Relaxed structures: P-6m2 GaSe(0001) on R-3c Ba3W2O9(11-23)

10 cells of GaSe(0001) on 1 of Ba3W2O9(11-23), with [1-210] along [01-1-1]; the film is strained by +2.9% and −5.0% in the plane and +0.7% along its normal. The learned potential PET-MAD placed the film on the substrate, for up to three pairs of terminations. DFT then relaxed up to 6 Å on each side of the interface, with the rest of the substrate held and the rest of the film rigid, and the same atoms of each slab alone.

The interface (36 Ba, 80 Ga, 108 O, 80 Se and 24 W atoms), relaxed in r2SCAN+rVV10:
328
Lattice="7.4355 0 0 -0.5753 16.0933 0 0 0 67.2" pbc="T T F"
O 3.877 14.626 7.135
O 1.088 14.012 8.006
W 2.544 15.011 8.236
O 2.795 0.661 8.352
O 3.672 3.433 8.415
O 4.86 6.156 8.61
Ba 5.936 13.717 8.675
O -0.318 11.528 8.835
O 4.727 10.418 9.232
Ba 1.237 2.838 9.545
W 4.267 4.713 9.488
O 7.195 0.211 9.617
O 0.395 9.067 9.561
O 2.369 5.433 9.719
Ba 3.358 8.235 9.799
O 3.258 14.51 9.809
O 5.875 3.955 10.003
W 6.401 10.197 9.954
Ba 1.838 12.053 10.167
Ba 4.689 1.318 10.303
Ba 7 6.663 10.339
O 5.688 8.723 11.015
O 3.372 3.56 11.138
O 0.39 14.213 11.142
O 2.017 0.727 11.253
O 4.351 5.903 11.266
W -0.159 15.944 11.267
O 6.909 11.175 11.409
O 0.88 4.427 11.776
W 2.47 5.317 11.785
O 1.944 7.062 11.855
O 2.905 9.931 11.881
O 5.44 15.367 11.921
O 6.988 1.618 11.952
O 4.106 12.485 11.959
Ba 5.589 3.981 12.908
O 4.508 1.24 13.003
W 3.611 11.142 13.047
O 6.708 6.639 13.09
Ba 0.4 9.363 13.07
Ba 2.697 14.683 13.07
O 1.713 11.994 13.156
Ba 6.447 13.122 13.402
O 0.011 15.846 13.368
W 6.114 0.565 13.524
O 3.057 5.018 13.475
Ba 1.824 2.372 13.551
Ba 4.181 7.733 13.596
O 5.177 10.406 13.575
O 6.742 1.835 14.65
O 2.722 10.131 14.639
O 3.723 12.479 14.639
O 5.044 15.319 14.641
O 0.4 4.629 14.749
O 1.504 7.246 14.74
W -0.087 6.376 14.764
O 0.222 11.036 15.247
W 1.813 11.905 15.223
O 1.326 13.652 15.238
O 2.994 0.354 15.337
O 4.117 2.962 15.346
O 5.439 5.803 15.348
O 6.44 8.151 15.348
Ba 2.722 5.148 16.424
O 3.939 7.838 16.392
Ba 4.986 10.553 16.39
Ba -0.118 15.929 16.424
W 3.63 1.622 16.466
O 6.137 13.223 16.491
O 1.721 2.436 16.554
O 0.005 6.337 16.839
W 5.531 7.151 16.926
O 2.449 11.643 16.901
O 5.222 0.935 17
Ba 6.439 3.625 16.969
Ba 1.269 8.937 16.969
Ba 3.6 14.313 17.002
O 2.722 0.622 18.045
O 3.723 2.97 18.045
O 5.044 5.811 18.047
O 6.167 8.419 18.056
O 0.929 13.831 18.146
O -0.176 11.214 18.155
W 6.773 12.961 18.169
W 1.813 2.397 18.629
O 1.326 4.144 18.644
O 0.222 1.527 18.653
O 2.419 6.938 18.743
O 3.542 9.547 18.752
O 4.863 12.387 18.754
O 5.864 14.736 18.754
Ba 4.986 1.044 19.797
Ba -0.118 6.42 19.829
Ba 2.147 11.733 19.829
O 3.364 14.422 19.798
O 6.137 3.715 19.898
W 3.055 8.206 19.872
O 1.145 9.021 19.96
O 6.865 12.921 20.245
O 2.449 2.134 20.307
W 4.956 13.736 20.332
Ba 3.6 4.805 20.408
O 4.647 7.519 20.406
Ba 5.864 10.209 20.375
Ba 0.693 15.522 20.375
O 2.147 7.206 21.451
O 3.148 9.555 21.451
O 4.469 12.395 21.453
O 5.592 15.004 21.462
O 7.26 1.705 21.561
W 6.773 3.452 21.576
O 0.929 4.322 21.552
W 1.238 8.981 22.035
O 0.751 10.728 22.05
O 7.082 8.111 22.059
O 1.844 13.523 22.149
O 3.542 0.038 22.158
O 4.863 2.879 22.16
O 5.864 5.227 22.16
O 3.382 4.97 23.208
Ba 4.421 7.637 23.2
Ba 6.757 12.994 23.233
Ba 2.142 2.201 23.284
O 5.523 10.36 23.323
W 2.488 14.786 23.268
O 0.573 15.588 23.398
O 6.863 3.395 23.658
W 4.942 4.226 23.736
O 1.871 8.707 23.714
Ba 5.885 0.687 23.782
Ba 0.695 6.008 23.771
O 4.085 14.093 23.786
Ba 2.989 11.379 23.88
O 4.442 2.898 24.843
O 1.601 13.737 24.84
O 5.619 5.472 24.872
O 6.62 8.316 24.918
O 2.583 16.083 24.861
W 6.122 10.064 25.008
O 0.289 10.926 25.023
O 1.827 4.065 25.388
O 4.233 9.477 25.549
O 6.56 14.626 25.511
W 0.719 15.5 25.489
O 0.791 1.154 25.567
O 5.245 11.804 25.68
O 3.009 6.726 25.964
Ba 1.562 8.742 26.486
Ba 3.872 14.027 26.488
O 5.48 0.791 26.618
Ba 6.729 3.509 26.616
W 2.254 5.152 26.753
O 0.621 6.207 26.78
O 2.747 11.422 26.814
Ba 5.321 7.145 27.06
O 6.232 9.891 27.077
O 1.364 15.181 27.147
O 3.954 4.69 27.349
W 4.341 10.635 27.316
Ba -0.071 12.562 27.306
Ba 2.762 1.874 27.564
O 1.472 4.125 28.066
O 3.742 9.221 28.231
W 6.093 0.462 28.265
O 5.754 14.786 28.324
O 0.085 1.522 28.435
O 4.977 11.882 28.413
O 4.658 1.046 29.151
Se 3.237 6.567 31.043
Se 2.686 0.117 31.11
Se 1.125 3.341 31.08
Se 4.85 3.361 31.08
Se 6.945 6.569 31.067
Se 1.621 9.785 31.066
Se 5.356 9.779 31.065
Se 0.025 13.004 31.081
Se 3.725 13.012 31.065
Se 6.472 0.111 31.268
Ga 1.352 5.481 32.23
Ga 3.462 8.702 32.226
Ga 5.549 11.917 32.229
Ga 2.948 2.277 32.262
Ga 6.678 2.318 32.286
Ga 5.05 5.489 32.253
Ga -0.268 8.713 32.258
Ga 1.857 11.921 32.254
Ga 0.307 15.11 32.325
Ga 3.927 15.12 32.278
Ga 2.943 2.271 34.69
Ga 6.658 2.28 34.7
Ga 1.337 5.493 34.676
Ga 5.054 5.496 34.686
Ga -0.263 8.707 34.69
Ga 3.449 8.707 34.673
Ga 1.848 11.925 34.688
Ga 5.565 11.93 34.674
Ga 0.258 15.133 34.723
Ga 3.959 15.143 34.697
Se 2.714 0.131 35.861
Se 6.432 0.131 35.861
Se 1.112 3.35 35.861
Se 4.83 3.35 35.861
Se 3.228 6.568 35.861
Se 6.945 6.568 35.861
Se 1.626 9.787 35.861
Se 5.343 9.787 35.861
Se 0.023 13.005 35.861
Se 3.741 13.005 35.861
Se 2.91 2.275 39.156
Se 6.628 2.275 39.156
Se 1.308 5.494 39.156
Se 5.026 5.494 39.156
Se -0.294 8.713 39.156
Se 3.423 8.713 39.156
Se 1.821 11.931 39.156
Se 5.539 11.931 39.156
Se 0.219 15.15 39.156
Se 3.937 15.15 39.156
Ga 1.014 1.197 40.329
Ga 4.732 1.197 40.329
Ga 3.13 4.415 40.329
Ga 6.848 4.415 40.329
Ga 1.528 7.634 40.329
Ga 5.246 7.634 40.329
Ga -0.074 10.853 40.329
Ga 3.643 10.853 40.329
Ga 2.041 14.071 40.329
Ga 5.759 14.071 40.329
Ga 1.014 1.196 42.76
Ga 4.732 1.196 42.76
Ga 3.13 4.415 42.76
Ga 6.848 4.415 42.76
Ga 1.528 7.634 42.76
Ga 5.245 7.634 42.76
Ga -0.075 10.852 42.76
Ga 3.643 10.852 42.76
Ga 2.041 14.071 42.76
Ga 5.759 14.071 42.76
Se 2.91 2.276 43.933
Se 6.628 2.276 43.933
Se 1.308 5.494 43.933
Se 5.026 5.494 43.933
Se -0.294 8.713 43.933
Se 3.424 8.713 43.933
Se 1.821 11.932 43.933
Se 5.539 11.932 43.933
Se 0.219 15.15 43.933
Se 3.937 15.15 43.933
Se 2.712 0.132 47.226
Se 6.43 0.132 47.226
Se 1.11 3.35 47.226
Se 4.828 3.35 47.226
Se 3.226 6.569 47.226
Se 6.944 6.569 47.226
Se 1.624 9.788 47.226
Se 5.342 9.788 47.226
Se 0.022 13.006 47.226
Se 3.739 13.006 47.226
Ga 2.935 2.271 48.4
Ga 6.653 2.271 48.4
Ga 1.333 5.49 48.4
Ga 5.051 5.49 48.4
Ga -0.269 8.709 48.4
Ga 3.449 8.709 48.4
Ga 1.846 11.927 48.4
Ga 5.564 11.927 48.4
Ga 0.244 15.146 48.4
Ga 3.962 15.146 48.4
Ga 2.936 2.27 50.831
Ga 6.654 2.27 50.831
Ga 1.334 5.489 50.831
Ga 5.052 5.489 50.831
Ga -0.268 8.707 50.831
Ga 3.45 8.707 50.831
Ga 1.848 11.926 50.831
Ga 5.565 11.926 50.831
Ga 0.245 15.145 50.831
Ga 3.963 15.145 50.831
Se 2.714 0.131 52.004
Se 6.432 0.131 52.004
Se 1.112 3.35 52.004
Se 4.83 3.35 52.004
Se 3.228 6.568 52.004
Se 6.945 6.568 52.004
Se 1.626 9.787 52.004
Se 5.343 9.787 52.004
Se 0.023 13.005 52.004
Se 3.741 13.005 52.004
Se 2.91 2.275 55.298
Se 6.628 2.275 55.298
Se 1.308 5.494 55.298
Se 5.026 5.494 55.298
Se -0.294 8.713 55.298
Se 3.423 8.713 55.298
Se 1.821 11.931 55.298
Se 5.539 11.931 55.298
Se 0.219 15.15 55.298
Se 3.937 15.15 55.298
Ga 1.019 1.196 56.472
Ga 4.737 1.196 56.472
Ga 3.135 4.415 56.472
Ga 6.852 4.415 56.472
Ga 1.532 7.634 56.472
Ga 5.25 7.634 56.472
Ga -0.07 10.852 56.472
Ga 3.648 10.852 56.472
Ga 2.046 14.071 56.472
Ga 5.764 14.071 56.472
Ga 1.017 1.198 58.91
Ga 4.735 1.198 58.91
Ga 3.133 4.417 58.91
Ga 6.851 4.417 58.91
Ga 1.531 7.636 58.91
Ga 5.248 7.636 58.91
Ga -0.071 10.854 58.91
Ga 3.646 10.854 58.91
Ga 2.044 14.073 58.91
Ga 5.762 14.073 58.91
Se 2.911 2.278 60.085
Se 6.629 2.278 60.085
Se 1.309 5.497 60.085
Se 5.027 5.497 60.085
Se -0.293 8.716 60.085
Se 3.425 8.716 60.085
Se 1.823 11.934 60.085
Se 5.54 11.934 60.085
Se 0.22 15.153 60.085
Se 3.938 15.153 60.085

The strained slab of P-6m2 GaSe(0001) alone (80 Ga and 80 Se atoms), relaxed in r2SCAN+rVV10:
160
Lattice="7.4355 0 0 -0.5753 16.0933 0 0 0 43.2" pbc="T T F"
Se 2.712 0.141 7.095
Se 6.429 0.141 7.096
Se 1.109 3.359 7.095
Se 4.827 3.362 7.096
Se 3.223 6.579 7.096
Se 6.94 6.579 7.094
Se 1.62 9.797 7.095
Se 5.338 9.796 7.095
Se 0.019 13.015 7.095
Se 3.737 13.015 7.095
Ga 2.933 2.28 8.27
Ga 6.65 2.28 8.271
Ga 1.328 5.499 8.271
Ga 5.047 5.499 8.271
Ga -0.274 8.717 8.271
Ga 3.444 8.717 8.271
Ga 1.843 11.935 8.27
Ga 5.561 11.935 8.27
Ga 0.241 15.154 8.27
Ga 3.96 15.154 8.271
Ga 2.936 2.277 10.708
Ga 6.653 2.277 10.708
Ga 1.334 5.496 10.708
Ga 5.052 5.496 10.708
Ga -0.27 8.715 10.707
Ga 3.449 8.715 10.708
Ga 1.847 11.933 10.707
Ga 5.565 11.933 10.709
Ga 0.245 15.151 10.707
Ga 3.963 15.152 10.708
Se 2.711 0.138 11.882
Se 6.428 0.138 11.882
Se 1.108 3.357 11.882
Se 4.826 3.357 11.882
Se 3.224 6.575 11.882
Se 6.942 6.575 11.882
Se 1.622 9.794 11.882
Se 5.34 9.794 11.882
Se 0.02 13.013 11.882
Se 3.737 13.013 11.882
Se 2.906 2.283 15.177
Se 6.624 2.283 15.177
Se 1.304 5.501 15.177
Se 5.022 5.501 15.177
Se -0.298 8.72 15.177
Se 3.42 8.72 15.177
Se 1.818 11.939 15.177
Se 5.535 11.939 15.177
Se 0.215 15.157 15.177
Se 3.933 15.157 15.177
Ga 1.011 1.204 16.35
Ga 4.729 1.204 16.35
Ga 3.126 4.423 16.35
Ga 6.844 4.423 16.35
Ga 1.524 7.641 16.35
Ga 5.242 7.641 16.35
Ga -0.078 10.86 16.35
Ga 3.64 10.86 16.35
Ga 2.038 14.079 16.35
Ga 5.755 14.079 16.35
Ga 1.01 1.204 18.781
Ga 4.728 1.204 18.781
Ga 3.126 4.422 18.781
Ga 6.844 4.422 18.781
Ga 1.524 7.641 18.781
Ga 5.242 7.641 18.781
Ga -0.078 10.86 18.781
Ga 3.639 10.86 18.781
Ga 2.037 14.078 18.781
Ga 5.755 14.078 18.781
Se 2.906 2.283 19.954
Se 6.624 2.283 19.954
Se 1.304 5.502 19.954
Se 5.022 5.502 19.954
Se -0.298 8.72 19.954
Se 3.42 8.72 19.954
Se 1.818 11.939 19.954
Se 5.535 11.939 19.954
Se 0.216 15.158 19.954
Se 3.933 15.158 19.954
Se 2.709 0.139 23.247
Se 6.426 0.139 23.247
Se 1.107 3.358 23.247
Se 4.824 3.358 23.247
Se 3.222 6.576 23.247
Se 6.94 6.576 23.247
Se 1.62 9.795 23.247
Se 5.338 9.795 23.247
Se 0.018 13.014 23.247
Se 3.736 13.014 23.247
Ga 2.931 2.279 24.421
Ga 6.649 2.279 24.421
Ga 1.329 5.497 24.421
Ga 5.047 5.497 24.421
Ga -0.273 8.716 24.421
Ga 3.445 8.716 24.421
Ga 1.843 11.935 24.421
Ga 5.56 11.935 24.421
Ga 0.241 15.153 24.421
Ga 3.958 15.153 24.421
Ga 2.933 2.277 26.852
Ga 6.65 2.277 26.852
Ga 1.33 5.496 26.852
Ga 5.048 5.496 26.852
Ga -0.272 8.715 26.852
Ga 3.446 8.715 26.852
Ga 1.844 11.933 26.852
Ga 5.562 11.933 26.852
Ga 0.242 15.152 26.852
Ga 3.96 15.152 26.852
Se 2.711 0.138 28.025
Se 6.428 0.138 28.025
Se 1.108 3.357 28.025
Se 4.826 3.357 28.025
Se 3.224 6.575 28.025
Se 6.942 6.575 28.025
Se 1.622 9.794 28.025
Se 5.34 9.794 28.025
Se 0.02 13.013 28.025
Se 3.737 13.013 28.025
Se 2.906 2.283 31.319
Se 6.624 2.283 31.319
Se 1.304 5.501 31.319
Se 5.022 5.501 31.319
Se -0.298 8.72 31.319
Se 3.42 8.72 31.319
Se 1.818 11.939 31.319
Se 5.535 11.939 31.319
Se 0.215 15.157 31.319
Se 3.933 15.157 31.319
Ga 1.015 1.204 32.493
Ga 4.733 1.204 32.493
Ga 3.131 4.422 32.493
Ga 6.849 4.422 32.493
Ga 1.529 7.641 32.493
Ga 5.247 7.641 32.493
Ga -0.073 10.86 32.493
Ga 3.644 10.86 32.493
Ga 2.042 14.078 32.493
Ga 5.76 14.078 32.493
Ga 1.014 1.206 34.931
Ga 4.731 1.206 34.931
Ga 3.129 4.424 34.931
Ga 6.847 4.424 34.931
Ga 1.527 7.643 34.931
Ga 5.245 7.643 34.931
Ga -0.075 10.862 34.931
Ga 3.643 10.862 34.931
Ga 2.041 14.08 34.931
Ga 5.758 14.08 34.931
Se 2.908 2.286 36.106
Se 6.625 2.286 36.106
Se 1.305 5.504 36.106
Se 5.023 5.504 36.106
Se -0.297 8.723 36.106
Se 3.421 8.723 36.106
Se 1.819 11.942 36.106
Se 5.537 11.942 36.106
Se 0.217 15.16 36.106
Se 3.935 15.16 36.106

The interface (36 Ba, 80 Ga, 108 O, 80 Se and 24 W atoms), relaxed in r2SCAN+rVV10:
328
Lattice="7.4355 0 0 -0.5753 16.0933 0 0 0 67.2" pbc="T T F"
O 3.877 14.626 7.137
O 1.088 14.012 8.008
W 2.544 15.011 8.238
O 2.795 0.661 8.354
O 3.672 3.433 8.417
O 4.86 6.156 8.612
Ba 5.936 13.717 8.677
O -0.318 11.528 8.837
O 4.727 10.418 9.234
Ba 1.237 2.838 9.547
W 4.267 4.713 9.49
O 7.195 0.211 9.619
O 0.395 9.067 9.563
O 2.369 5.433 9.721
Ba 3.358 8.235 9.8
O 3.258 14.51 9.811
O 5.875 3.955 10.005
W 6.401 10.197 9.956
Ba 1.838 12.053 10.168
Ba 4.689 1.318 10.305
Ba 7 6.663 10.341
O 5.688 8.723 11.017
O 3.372 3.56 11.14
O 0.39 14.213 11.143
O 2.017 0.727 11.255
O 4.351 5.903 11.268
W -0.159 15.944 11.269
O 6.909 11.175 11.411
O 0.88 4.427 11.777
W 2.47 5.317 11.787
O 1.944 7.062 11.857
O 2.905 9.931 11.883
O 5.44 15.367 11.923
O 6.988 1.618 11.953
O 4.106 12.485 11.96
Ba 5.589 3.981 12.91
O 4.508 1.24 13.005
W 3.611 11.142 13.049
O 6.708 6.639 13.092
Ba 0.4 9.363 13.072
Ba 2.697 14.683 13.072
O 1.713 11.994 13.158
Ba 6.447 13.122 13.404
O 0.011 15.846 13.37
W 6.114 0.565 13.525
O 3.057 5.018 13.477
Ba 1.824 2.372 13.553
Ba 4.181 7.733 13.598
O 5.177 10.406 13.576
O 2.722 10.131 14.641
O 3.723 12.479 14.641
O 5.044 15.319 14.643
O 6.742 1.835 14.652
O 1.504 7.246 14.742
O 0.4 4.629 14.751
W -0.087 6.376 14.765
O 0.222 11.036 15.249
W 1.813 11.905 15.225
O 1.326 13.652 15.24
O 2.994 0.354 15.339
O 4.117 2.962 15.348
O 5.439 5.803 15.35
O 6.44 8.151 15.35
Ba 2.722 5.148 16.425
O 3.939 7.838 16.394
Ba 4.986 10.553 16.392
Ba -0.118 15.929 16.425
W 3.63 1.622 16.468
O 6.137 13.223 16.493
O 1.721 2.436 16.556
O 0.005 6.337 16.841
W 5.531 7.151 16.928
O 2.449 11.643 16.903
O 5.222 0.935 17.002
Ba 6.439 3.625 16.971
Ba 1.269 8.937 16.971
Ba 3.6 14.313 17.004
O 2.722 0.622 18.047
O 3.723 2.97 18.047
O 5.044 5.811 18.048
O 6.167 8.419 18.058
O 0.929 13.831 18.148
O -0.176 11.214 18.157
W 6.773 12.961 18.171
W 1.813 2.397 18.631
O 1.326 4.144 18.646
O 0.222 1.527 18.655
O 2.419 6.938 18.745
O 3.542 9.547 18.754
O 4.863 12.387 18.756
O 5.864 14.736 18.756
Ba 4.986 1.044 19.798
Ba -0.118 6.42 19.831
Ba 2.147 11.733 19.831
O 3.364 14.422 19.8
O 6.137 3.715 19.899
W 3.055 8.206 19.874
O 1.145 9.021 19.962
O 6.865 12.921 20.247
O 2.449 2.134 20.309
W 4.956 13.736 20.334
Ba 3.6 4.805 20.41
O 4.647 7.519 20.408
Ba 5.864 10.209 20.377
Ba 0.693 15.522 20.377
O 2.147 7.206 21.453
O 3.148 9.555 21.453
O 4.469 12.395 21.454
O 5.592 15.004 21.464
O 7.26 1.705 21.563
W 6.773 3.452 21.577
O 0.929 4.322 21.554
W 1.238 8.981 22.037
O 7.082 8.111 22.061
O 0.751 10.728 22.052
O 3.542 0.038 22.16
O 4.863 2.879 22.162
O 5.864 5.227 22.162
O 1.844 13.523 22.151
O 3.381 4.97 23.21
Ba 4.422 7.638 23.2
Ba 6.756 12.995 23.234
Ba 2.142 2.201 23.285
O 5.523 10.36 23.324
W 2.489 14.786 23.27
O 0.573 15.588 23.399
O 6.863 3.396 23.659
W 4.942 4.226 23.738
O 1.871 8.707 23.716
Ba 5.885 0.688 23.785
Ba 0.694 6.008 23.774
O 4.086 14.093 23.788
Ba 2.989 11.38 23.882
O 4.443 2.899 24.845
O 1.601 13.737 24.842
O 5.618 5.473 24.873
O 6.62 8.317 24.92
O 2.583 16.084 24.863
W 6.122 10.065 25.009
O 0.289 10.926 25.025
O 1.83 4.062 25.392
O 6.56 14.626 25.512
W 0.719 15.501 25.49
O 0.791 1.154 25.568
O 4.233 9.478 25.551
O 5.245 11.805 25.681
O 3.011 6.728 25.975
Ba 1.562 8.743 26.488
Ba 3.872 14.027 26.49
O 5.48 0.792 26.618
Ba 6.727 3.515 26.622
W 2.256 5.151 26.756
O 0.619 6.204 26.773
O 2.746 11.422 26.814
Ba 5.323 7.147 27.062
O 6.233 9.892 27.078
O 1.364 15.181 27.148
O 3.957 4.684 27.348
W 4.341 10.636 27.317
Ba -0.07 12.563 27.307
Ba 2.763 1.876 27.562
O 1.474 4.133 28.073
O 3.742 9.223 28.234
W 6.094 0.465 28.265
O 5.755 14.789 28.326
O 0.085 1.526 28.435
O 4.977 11.885 28.413
O 4.658 1.049 29.151
Se 3.239 6.568 31.043
Se 2.688 0.117 31.109
Se 1.127 3.341 31.08
Se 4.852 3.362 31.08
Se 6.947 6.57 31.067
Se 1.622 9.786 31.064
Se 5.357 9.781 31.065
Se 0.027 13.005 31.081
Se 3.726 13.013 31.065
Se 6.474 0.112 31.267
Ga 1.354 5.481 32.23
Ga 3.463 8.703 32.226
Ga 5.551 11.919 32.229
Ga 2.951 2.277 32.262
Ga 6.68 2.319 32.286
Ga 5.052 5.489 32.252
Ga -0.266 8.715 32.258
Ga 1.858 11.922 32.253
Ga 0.309 15.111 32.324
Ga 3.93 15.121 32.278
Ga 2.94 2.272 34.69
Ga 6.656 2.281 34.7
Ga 1.335 5.495 34.676
Ga 5.052 5.497 34.686
Ga -0.266 8.708 34.69
Ga 3.447 8.709 34.673
Ga 1.846 11.927 34.688
Ga 5.563 11.931 34.674
Ga 0.256 15.134 34.723
Ga 3.957 15.145 34.697
Se 2.712 0.133 35.861
Se 6.43 0.133 35.861
Se 1.11 3.351 35.861
Se 4.828 3.351 35.861
Se 3.226 6.57 35.861
Se 6.943 6.57 35.861
Se 1.623 9.788 35.861
Se 5.341 9.788 35.861
Se 0.021 13.007 35.861
Se 3.739 13.007 35.861
Se 0.912 1.207 39.153
Se 4.63 1.207 39.153
Se 3.028 4.426 39.153
Se 6.746 4.426 39.153
Se 1.426 7.644 39.153
Se 5.144 7.644 39.153
Se -0.176 10.863 39.153
Se 3.542 10.863 39.153
Se 1.939 14.082 39.153
Se 5.657 14.082 39.153
Ga 2.737 0.128 40.327
Ga 6.455 0.128 40.327
Ga 1.135 3.347 40.327
Ga 4.853 3.347 40.327
Ga 3.251 6.566 40.327
Ga 6.968 6.566 40.327
Ga 1.649 9.784 40.327
Ga 5.366 9.784 40.327
Ga 0.046 13.003 40.327
Ga 3.764 13.003 40.327
Ga 2.739 0.127 42.758
Ga 6.456 0.127 42.758
Ga 1.136 3.346 42.758
Ga 4.854 3.346 42.758
Ga 3.252 6.564 42.758
Ga 6.97 6.564 42.758
Ga 1.65 9.783 42.758
Ga 5.367 9.783 42.758
Ga 0.048 13.002 42.758
Ga 3.765 13.002 42.758
Se 0.914 1.206 43.931
Se 4.632 1.206 43.931
Se 3.03 4.425 43.931
Se 6.748 4.425 43.931
Se 1.428 7.644 43.931
Se 5.145 7.644 43.931
Se -0.175 10.862 43.931
Se 3.543 10.862 43.931
Se 1.941 14.081 43.931
Se 5.659 14.081 43.931
Se 2.712 0.132 47.225
Se 6.43 0.132 47.225
Se 1.11 3.351 47.225
Se 4.828 3.351 47.225
Se 3.226 6.569 47.225
Se 6.943 6.569 47.225
Se 1.623 9.788 47.225
Se 5.341 9.788 47.225
Se 0.021 13.007 47.225
Se 3.739 13.007 47.225
Ga 2.932 2.272 48.399
Ga 6.65 2.272 48.399
Ga 1.33 5.491 48.399
Ga 5.048 5.491 48.399
Ga -0.272 8.709 48.399
Ga 3.446 8.709 48.399
Ga 1.844 11.928 48.399
Ga 5.561 11.928 48.399
Ga 0.241 15.147 48.399
Ga 3.959 15.147 48.399
Ga 2.932 2.272 50.83
Ga 6.65 2.272 50.83
Ga 1.33 5.49 50.83
Ga 5.048 5.49 50.83
Ga -0.272 8.709 50.83
Ga 3.445 8.709 50.83
Ga 1.843 11.928 50.83
Ga 5.561 11.928 50.83
Ga 0.241 15.146 50.83
Ga 3.959 15.146 50.83
Se 2.712 0.133 52.003
Se 6.43 0.133 52.003
Se 1.11 3.351 52.003
Se 4.828 3.351 52.003
Se 3.226 6.57 52.003
Se 6.943 6.57 52.003
Se 1.623 9.788 52.003
Se 5.341 9.788 52.003
Se 0.021 13.007 52.003
Se 3.739 13.007 52.003
Se 0.912 1.207 55.295
Se 4.63 1.207 55.295
Se 3.028 4.426 55.295
Se 6.746 4.426 55.295
Se 1.426 7.644 55.295
Se 5.144 7.644 55.295
Se -0.176 10.863 55.295
Se 3.542 10.863 55.295
Se 1.939 14.082 55.295
Se 5.657 14.082 55.295
Ga 2.74 0.128 56.47
Ga 6.458 0.128 56.47
Ga 1.138 3.346 56.47
Ga 4.856 3.346 56.47
Ga 3.253 6.565 56.47
Ga 6.971 6.565 56.47
Ga 1.651 9.784 56.47
Ga 5.369 9.784 56.47
Ga 0.049 13.002 56.47
Ga 3.767 13.002 56.47
Ga 2.735 0.13 58.907
Ga 6.453 0.13 58.907
Ga 1.133 3.349 58.907
Ga 4.851 3.349 58.907
Ga 3.248 6.568 58.907
Ga 6.966 6.568 58.907
Ga 1.646 9.786 58.907
Ga 5.364 9.786 58.907
Ga 0.044 13.005 58.907
Ga 3.762 13.005 58.907
Se 0.911 1.21 60.083
Se 4.629 1.21 60.083
Se 3.027 4.429 60.083
Se 6.745 4.429 60.083
Se 1.425 7.648 60.083
Se 5.142 7.648 60.083
Se -0.177 10.866 60.083
Se 3.54 10.866 60.083
Se 1.938 14.085 60.083
Se 5.656 14.085 60.083
